Relaxed surfaces of NbTi3Ir2 (Pmmm)

Miller indices refer to the conventional cell with roughly a = 2.9 Å, b = 3.5 Å, c = 9.2 Å. A slab's termination, or an adsorbate's site, needn't be the most stable one. Unless it was free, the lattice is the bulk crystal's, which may come from another functional.

A (013) slab (10 Ir, 5 Nb and 15 Ti atoms), relaxed in r2SCAN:
30
Lattice="2.9947 0 0 0 13.6909 0 0 0 24.0391" pbc="T T F"
Nb 1.497 6.025 7.353
Ti 0 8.688 7.354
Ti 0 3.656 7.523
Ti 0 13.022 7.481
Ir 1.497 10.821 7.659
Ir 1.497 1.499 7.799
Nb 1.497 8.354 9.635
Ti 0 6.003 9.699
Ti 0 10.765 9.704
Ti 0 1.524 9.829
Ir 1.497 3.808 9.781
Ir 1.497 13.026 9.791
Ti 0 3.845 12.02
Ir 1.497 6.036 11.967
Ti 0 8.336 11.987
Nb 1.497 10.69 12.02
Ir 1.497 1.653 12.073
Ti 0 13.045 12.052
Ti 0 6.166 14.21
Ir 1.497 8.355 14.248
Ti 0 1.687 14.34
Ir 1.497 3.881 14.258
Ti 0 10.615 14.335
Nb 1.497 13.027 14.404
Ir 1.497 6.191 16.24
Ir 1.497 10.56 16.38
Ti 0 4.034 16.516
Ti 0 8.359 16.558
Nb 1.497 1.664 16.686
Ti 0 12.693 16.685

A (123) slab (16 Ir, 8 Nb and 24 Ti atoms), relaxed in r2SCAN:
48
Lattice="6.8348 0 0 1.038 10.4211 0 0 0 24.047" pbc="T T F"
Ti 6.953 6.79 7.46
Nb 4.7 8.885 7.475
Ti 1.688 0.483 7.614
Ti 4.392 3.657 7.597
Ir 2.267 5.381 7.725
Ir 6.415 2.03 7.798
Nb 2.255 8.343 8.573
Ti 1.666 3.148 8.709
Ti 4.317 6.467 8.702
Ti 6.916 10.141 8.723
Ir 3.708 1.44 8.843
Ir 6.343 4.809 8.837
Ti 1.682 5.891 10.04
Nb 6.399 7.727 9.961
Ir 1.161 0.747 10.138
Ti 5.897 2.467 10.095
Ir 3.795 4.108 10.129
Ti 4.271 9.505 10.06
Ir 1.108 3.573 11.346
Ti 1.609 8.918 11.337
Ir 5.303 0.22 11.352
Ti 3.201 1.897 11.358
Ti 5.824 5.323 11.377
Nb 3.713 7.111 11.372
Ti 0.52 1.334 12.689
Ir 5.253 3.011 12.695
Ti 3.15 4.734 12.71
Nb 1.046 6.541 12.675
Ti 5.77 8.329 12.67
Ir 3.65 10.08 12.701
Ir 2.559 2.484 13.909
Ir 0.964 9.544 13.918
Ti 4.658 0.764 13.952
Ti 0.487 4.147 13.987
Ti 3.076 7.762 14.007
Nb 5.195 5.925 14.086
Ir 6.848 1.791 15.204
Ir 5.25 8.843 15.21
Ti 2.055 0.083 15.338
Ti 4.677 3.511 15.323
Ti 7.276 7.185 15.345
Nb 2.503 5.309 15.474
Ir 4.14 1.201 16.249
Ir 2.492 8.271 16.322
Ti 2.033 2.748 16.433
Ti 7.202 9.995 16.45
Nb 6.893 4.767 16.572
Ti 4.641 6.862 16.587

A (122) slab (32 Ir, 16 Nb and 48 Ti atoms), relaxed in r2SCAN:
96
Lattice="10.0354 0 0 2.1607 13.4977 0 0 0 25.8214" pbc="T T F"
Nb 9.732 0.592 7.605
Ti 8.103 5.329 7.726
Ti 9.38 12.069 7.795
Ti 4.397 1.726 8.194
Ir 6.425 3.485 8.18
Ti 5.5 8.529 8.237
Ir 7.53 10.29 8.181
Ir 2.425 0.084 8.617
Ti 1.651 4.98 8.641
Nb 9.549 3.006 8.686
Ir 3.575 6.809 8.654
Nb 10.606 9.874 8.693
Ti 2.665 11.698 8.65
Ti 7.343 1.309 8.963
Ti 8.393 8.135 9.031
Ir 6.489 6.365 9.289
Ir 7.533 13.093 9.285
Ti 4.469 4.529 9.359
Ti 5.495 11.307 9.376
Ir 2.53 2.817 9.693
Ir 3.596 9.547 9.753
Ti 1.541 7.679 9.917
Nb 9.478 5.806 10.006
Ti 0.512 0.887 10.086
Nb 10.564 12.55 10.133
Ti 7.358 4.034 10.365
Ti 8.398 10.784 10.41
Ir 5.295 2.244 10.638
Ir 6.368 9.007 10.668
Ti 3.351 0.436 10.853
Ti 4.415 7.188 10.855
Ir 2.42 5.386 11.107
Ir 3.524 12.099 11.18
Ti 10.502 3.59 11.291
Ti 11.574 10.322 11.319
Nb 8.391 1.829 11.546
Nb 9.472 8.59 11.528
Ti 6.292 0.014 11.724
Ti 7.379 6.77 11.73
Ir 5.335 4.958 11.942
Ir 6.403 11.7 11.976
Ti 3.364 3.151 12.169
Ti 4.458 9.89 12.23
Ir 1.417 1.327 12.521
Ir 2.487 8.085 12.455
Ti 10.512 6.29 12.628
Ti 11.591 13.026 12.693
Nb 8.431 4.498 12.885
Nb 9.479 11.238 12.937
Ti 6.319 2.71 13.128
Ti 7.398 9.447 13.193
Ir 4.297 0.912 13.301
Ir 5.387 7.652 13.366
Ti 3.417 5.847 13.591
Ti 4.511 12.586 13.653
Ir 1.472 4.037 13.846
Ir 2.54 10.779 13.879
Ti 9.458 2.225 14.097
Ti 10.531 8.967 14.092
Nb 7.358 0.41 14.275
Nb 8.438 7.147 14.294
Ti 6.336 5.415 14.503
Ti 7.408 12.146 14.53
Ir 4.351 3.638 14.641
Ir 5.454 10.351 14.714
Ti 2.363 1.803 14.968
Ti 3.46 8.549 14.966
Ir 1.506 6.73 15.153
Ir 2.58 13.493 15.183
Ti 9.513 4.953 15.411
Ti 10.552 11.703 15.457
Ti 5.202 1.353 15.736
Nb 7.346 3.187 15.688
Nb 8.432 9.931 15.815
Ti 6.334 8.058 15.905
Ir 4.278 6.19 16.068
Ir 5.345 12.92 16.128
Ti 2.379 4.43 16.446
Ir 10.377 2.644 16.536
Ir 11.421 9.372 16.533
Ti 3.405 11.208 16.462
Ti 9.517 7.602 16.79
Ti 8.406 0.93 16.859
Nb 7.304 5.863 17.128
Nb 8.361 12.731 17.136
Ir 3.289 2.155 17.205
Ti 5.21 4.039 17.171
Ir 4.3 8.928 17.167
Ti 6.224 10.757 17.18
Ti 1.317 0.513 17.628
Ir 10.38 5.447 17.64
Ti 2.375 7.208 17.584
Ir 11.485 12.251 17.642
Ti 8.53 3.668 18.026
Ti 9.807 10.407 18.095
Nb 6.017 1.647 18.217
